Relaxed surfaces of HfV9O25 (P-1)

Miller indices refer to the conventional cell with roughly a = 14.4 Å, b = 14.4 Å, c = 7.7 Å, alpha = 111.9°, beta = 138.1°, gamma = 89.9°. A slab's termination, or an adsorbate's site, needn't be the most stable one. Unless it was free, the lattice is the bulk crystal's, which may come from another functional.

A (001) slab (4 Hf, 100 O and 36 V atoms, net moment 4 μB), relaxed in r2SCAN+U:
140
Lattice="14.3855 0 0 0.0099 14.3934 0 0 0 25.6593" pbc="T T F"
O 9.343 6.597 6.18
O 3.612 3.564 6.383
O 0.658 9.5 6.447
O 12.248 0.627 6.453
O 6.558 12.118 6.503
V 3.526 3.621 7.934
V 12.266 0.665 8.007
V 0.744 9.401 7.997
V 6.45 12.349 8.042
Hf 9.33 6.517 8.14
O 2.965 5.387 8.235
O 5.824 14.074 8.188
O 1.806 3.016 8.318
O 9.961 4.584 8.275
O 1.323 7.648 8.274
O 4.671 11.661 8.29
O 8.26 12.932 8.339
O 14.009 1.285 8.384
O 4.126 1.869 8.415
O 11.653 2.396 8.39
O 7.396 5.881 8.442
O 8.705 8.466 8.412
O 2.48 9.996 8.368
O 10.529 0.067 8.46
O 5.241 4.188 8.472
O 11.241 7.157 8.525
O 13.4 8.832 8.481
O 12.89 13.339 8.462
O 0.138 11.125 8.556
O 7.036 10.652 8.737
V 2.201 6.537 9.234
V 5.017 0.743 9.293
V 0.774 2.098 9.331
V 10.777 3.519 9.315
V 3.632 10.815 9.313
V 6.359 5.015 9.438
V 9.357 13.674 9.383
V 12.293 8.044 9.488
V 7.912 9.439 9.542
V 13.695 12.256 9.491
O 3.362 7.395 10.15
O 1.68 0.964 10.232
O 6.204 1.53 10.236
O 1.127 5.696 10.241
O 4.52 9.675 10.236
O 8.503 0.425 10.333
O 9.607 2.73 10.296
O 7.285 3.856 10.33
O 11.87 4.431 10.256
O 2.801 11.951 10.324
O 6.395 12.383 10.308
O 3.967 14.224 10.275
O 14.346 3.181 10.367
O 5.571 6.17 10.442
O 6.781 8.454 10.401
O 11.393 9.208 10.408
O 10.129 12.472 10.383
O 0.476 13.113 10.418
O 13.106 6.932 10.5
O 12.502 11.488 10.478
O 9.308 6.437 10.604
O 9.077 10.177 10.553
O 12.259 0.749 10.815
V 7.894 2.167 10.761
O 3.479 3.612 10.801
V 5.041 7.934 10.77
O 0.839 9.316 10.812
V 2.23 13.643 10.779
Hf 13.7 5.034 10.885
V 10.81 10.863 10.937
V 9.329 6.443 12.219
O 7.871 2.162 12.342
O 4.918 7.988 12.344
Hf 6.44 12.271 12.273
V 12.237 0.744 12.395
V 3.526 3.662 12.379
V 0.715 9.369 12.387
O 2.278 13.693 12.357
O 11.061 7.131 12.599
O 10.829 10.866 12.552
O 5.28 4.191 12.74
O 7.638 5.815 12.683
O 8.743 8.097 12.745
O 7.032 10.374 12.663
O 0.186 11.135 12.713
O 11.628 2.487 12.823
O 10.012 4.834 12.775
O 2.953 5.351 12.836
O 13.359 8.852 12.754
O 12.858 13.45 12.826
O 5.795 14.122 12.793
O 10.525 0.183 12.861
O 13.926 1.382 12.922
O 4.067 1.948 12.928
O 1.79 3.077 12.882
O 13.745 4.922 12.85
O 1.235 7.628 12.92
O 4.626 11.611 12.914
O 8.271 12.876 12.899
O 2.393 9.907 13.01
V 12.228 7.866 13.61
V 6.445 5.047 13.669
V 7.846 9.258 13.67
V 13.783 12.288 13.717
V 4.972 0.812 13.828
V 10.784 3.631 13.773
V 2.123 6.49 13.845
V 9.364 13.786 13.841
V 0.729 2.168 13.865
V 3.555 10.768 13.923
O 13.103 6.65 14.414
O 5.615 6.178 14.604
O 8.901 10.142 14.634
O 1.618 1.041 14.744
O 9.602 2.844 14.696
O 7.25 3.964 14.699
O 6.742 8.468 14.678
O 11.436 8.837 14.742
O 12.745 11.423 14.711
O 0.515 13.114 14.686
O 8.48 0.514 14.768
O 6.123 1.625 14.777
O 11.881 4.371 14.819
O 3.275 7.312 14.788
O 3.949 14.29 14.841
O 1.084 5.647 14.87
O 4.436 9.658 14.882
O 2.792 11.917 14.924
O 10.18 12.718 14.879
O 14.319 3.233 14.97
Hf 10.812 10.786 15.016
V 13.69 4.957 15.115
V 7.864 2.245 15.151
V 5.012 7.904 15.161
V 2.229 13.682 15.224
O 7.885 2.283 16.705
O 13.58 5.189 16.653
O 5.095 7.806 16.711
O 2.142 13.739 16.775
O 10.802 10.706 16.976

A (001) slab with H added as an adsorbate (1 H, 4 Hf, 100 O and 36 V atoms, net moment 3 μB), relaxed in r2SCAN+U with the first 40 atoms held:
141
Lattice="14.3855 0 0 0.0099 14.3934 0 0 0 25.6593" pbc="T T F"
O 9.343 6.597 6.18
O 3.612 3.564 6.383
O 0.658 9.5 6.447
O 12.248 0.627 6.453
O 6.558 12.118 6.503
V 3.526 3.621 7.934
V 12.266 0.665 8.007
V 0.744 9.401 7.997
V 6.45 12.349 8.042
Hf 9.33 6.517 8.14
O 2.965 5.387 8.235
O 5.824 14.074 8.188
O 1.806 3.016 8.318
O 9.961 4.584 8.275
O 1.323 7.648 8.274
O 4.671 11.661 8.29
O 8.26 12.932 8.339
O 14.009 1.285 8.384
O 4.126 1.869 8.415
O 11.653 2.396 8.39
O 7.396 5.881 8.442
O 8.705 8.466 8.412
O 2.48 9.996 8.368
O 10.529 0.067 8.46
O 5.241 4.188 8.472
O 11.241 7.157 8.525
O 13.4 8.832 8.481
O 12.89 13.339 8.462
O 0.138 11.125 8.556
O 7.036 10.652 8.737
V 2.201 6.537 9.234
V 5.017 0.743 9.293
V 0.774 2.098 9.331
V 10.777 3.519 9.315
V 3.632 10.815 9.313
V 6.359 5.015 9.438
V 9.357 13.674 9.383
V 12.293 8.044 9.488
V 7.912 9.439 9.542
V 13.695 12.256 9.491
O 3.364 7.393 10.148
O 1.681 0.962 10.232
O 6.204 1.536 10.231
O 1.128 5.697 10.242
O 4.517 9.674 10.24
O 8.499 0.424 10.33
O 9.602 2.729 10.299
O 7.283 3.861 10.33
O 11.872 4.432 10.255
O 2.801 11.951 10.322
O 6.394 12.364 10.294
O 3.967 14.225 10.277
O 14.349 3.181 10.368
O 5.572 6.167 10.439
O 6.778 8.453 10.401
O 11.397 9.205 10.409
O 10.13 12.472 10.386
O 0.477 13.112 10.417
O 13.11 6.934 10.492
O 12.503 11.487 10.481
O 9.292 6.437 10.592
O 9.081 10.174 10.554
O 12.289 0.746 10.802
V 7.897 2.166 10.759
O 3.481 3.607 10.794
V 5.041 7.937 10.771
O 0.856 9.329 10.797
V 2.231 13.644 10.779
Hf 13.7 5.031 10.888
V 10.809 10.865 10.944
V 9.327 6.441 12.207
O 7.871 2.16 12.34
O 4.921 7.986 12.346
Hf 6.442 12.26 12.25
V 12.245 0.746 12.382
V 3.531 3.658 12.373
V 0.721 9.373 12.371
O 2.277 13.692 12.357
O 11.065 7.123 12.55
O 10.829 10.863 12.56
O 5.282 4.188 12.738
O 7.636 5.82 12.678
O 13.369 8.854 12.715
O 7.043 10.369 12.673
O 0.189 11.139 12.713
O 10.526 0.197 12.809
O 11.641 2.493 12.805
O 10.011 4.836 12.767
O 13.737 4.919 12.847
O 2.96 5.354 12.821
O 8.755 8.097 12.755
O 12.858 13.451 12.837
O 5.798 14.111 12.785
O 13.934 1.383 12.925
O 4.072 1.94 12.911
O 1.799 3.078 12.888
O 1.245 7.633 12.904
O 4.627 11.601 12.901
O 8.275 12.875 12.852
O 2.395 9.91 13.009
V 12.229 7.863 13.56
V 6.451 5.043 13.666
V 7.859 9.259 13.681
V 13.783 12.285 13.721
V 4.976 0.806 13.814
V 10.79 3.63 13.758
V 2.131 6.492 13.828
V 9.371 13.786 13.789
V 0.734 2.168 13.867
V 3.561 10.765 13.917
O 13.105 6.638 14.37
O 5.623 6.172 14.608
O 8.481 0.507 14.737
O 1.62 1.038 14.747
O 9.61 2.834 14.675
O 7.261 3.956 14.684
O 6.751 8.464 14.682
O 11.436 8.824 14.678
O 8.909 10.143 14.655
O 12.749 11.411 14.718
O 0.518 13.107 14.69
O 6.123 1.623 14.763
O 11.88 4.366 14.814
O 1.088 5.646 14.846
O 3.282 7.308 14.781
O 10.194 12.728 14.808
O 3.95 14.287 14.832
O 4.444 9.653 14.876
O 2.8 11.916 14.92
O 14.324 3.233 14.975
Hf 10.818 10.784 15.05
V 7.874 2.226 15.128
V 13.69 4.955 15.093
V 5.017 7.898 15.156
V 2.234 13.679 15.219
O 13.581 5.215 16.629
O 7.898 2.261 16.684
O 5.096 7.805 16.708
O 2.151 13.734 16.773
O 10.819 10.701 16.923
H 10.796 10.655 17.875

A (001) slab (4 Hf, 100 O and 36 V atoms, net moment 4 μB), relaxed in r2SCAN+U with the first 40 atoms held:
140
Lattice="14.3855 0 0 0.0099 14.3934 0 0 0 25.6593" pbc="T T F"
O 9.343 6.597 6.18
O 3.612 3.564 6.383
O 0.658 9.5 6.447
O 12.248 0.627 6.453
O 6.558 12.118 6.503
V 3.526 3.621 7.934
V 12.266 0.665 8.007
V 0.744 9.401 7.997
V 6.45 12.349 8.042
Hf 9.33 6.517 8.14
O 2.965 5.387 8.235
O 5.824 14.074 8.188
O 1.806 3.016 8.318
O 9.961 4.584 8.275
O 1.323 7.648 8.274
O 4.671 11.661 8.29
O 8.26 12.932 8.339
O 14.009 1.285 8.384
O 4.126 1.869 8.415
O 11.653 2.396 8.39
O 7.396 5.881 8.442
O 8.705 8.466 8.412
O 2.48 9.996 8.368
O 10.529 0.067 8.46
O 5.241 4.188 8.472
O 11.241 7.157 8.525
O 13.4 8.832 8.481
O 12.89 13.339 8.462
O 0.138 11.125 8.556
O 7.036 10.652 8.737
V 2.201 6.537 9.234
V 5.017 0.743 9.293
V 0.774 2.098 9.331
V 10.777 3.519 9.315
V 3.632 10.815 9.313
V 6.359 5.015 9.438
V 9.357 13.674 9.383
V 12.293 8.044 9.488
V 7.912 9.439 9.542
V 13.695 12.256 9.491
O 3.363 7.395 10.149
O 1.68 0.962 10.232
O 6.203 1.533 10.234
O 1.13 5.696 10.244
O 4.519 9.675 10.239
O 8.5 0.426 10.329
O 9.607 2.729 10.297
O 7.284 3.857 10.332
O 11.869 4.431 10.255
O 2.802 11.951 10.323
O 6.39 12.368 10.305
O 3.968 14.224 10.277
O 14.347 3.18 10.366
O 5.572 6.171 10.441
O 6.781 8.458 10.406
O 11.393 9.209 10.408
O 10.13 12.471 10.382
O 0.477 13.11 10.42
O 13.111 6.934 10.495
O 12.504 11.488 10.481
O 9.282 6.446 10.598
O 9.075 10.177 10.554
O 12.3 0.732 10.811
V 7.895 2.167 10.76
O 3.482 3.604 10.799
V 5.041 7.934 10.772
O 0.86 9.351 10.808
V 2.23 13.643 10.781
Hf 13.7 5.034 10.889
V 10.811 10.863 10.937
V 9.323 6.441 12.212
O 7.871 2.16 12.34
O 4.919 7.987 12.347
Hf 6.445 12.259 12.269
V 12.248 0.745 12.39
V 3.531 3.657 12.376
V 0.721 9.376 12.381
O 2.278 13.692 12.359
O 11.059 7.122 12.541
O 10.829 10.862 12.553
O 5.281 4.189 12.742
O 7.631 5.827 12.682
O 13.369 8.854 12.706
O 7.063 10.375 12.715
O 10.53 0.2 12.809
O 11.646 2.493 12.799
O 10.007 4.835 12.758
O 13.736 4.921 12.844
O 2.959 5.354 12.821
O 8.756 8.103 12.784
O 0.176 11.141 12.752
O 5.799 14.107 12.792
O 13.939 1.374 12.931
O 4.074 1.938 12.917
O 1.801 3.074 12.892
O 1.245 7.636 12.9
O 4.633 11.596 12.917
O 8.278 12.88 12.851
O 12.856 13.445 12.868
O 2.392 9.917 13.024
V 12.231 7.858 13.548
V 6.448 5.046 13.671
V 7.865 9.253 13.719
V 4.979 0.807 13.821
V 10.79 3.63 13.75
V 2.127 6.49 13.826
V 13.78 12.288 13.759
V 9.372 13.792 13.79
V 0.737 2.165 13.872
V 3.561 10.766 13.933
O 13.106 6.637 14.36
O 5.617 6.173 14.614
O 8.483 0.512 14.74
O 9.613 2.836 14.669
O 7.262 3.96 14.685
O 6.749 8.458 14.7
O 11.44 8.821 14.663
O 8.919 10.127 14.724
O 0.518 13.111 14.712
O 1.624 1.037 14.755
O 6.127 1.626 14.764
O 11.878 4.367 14.806
O 1.085 5.644 14.841
O 3.274 7.306 14.785
O 12.742 11.418 14.782
O 10.196 12.731 14.801
O 3.958 14.291 14.844
O 4.44 9.649 14.888
O 2.804 11.921 14.933
O 14.322 3.23 14.973
Hf 10.82 10.783 15.013
V 7.878 2.23 15.131
V 13.687 4.953 15.088
V 5.003 7.891 15.169
V 2.245 13.686 15.236
O 13.577 5.215 16.623
O 7.904 2.268 16.685
O 5.079 7.794 16.719
O 2.165 13.743 16.787
O 10.82 10.69 16.974
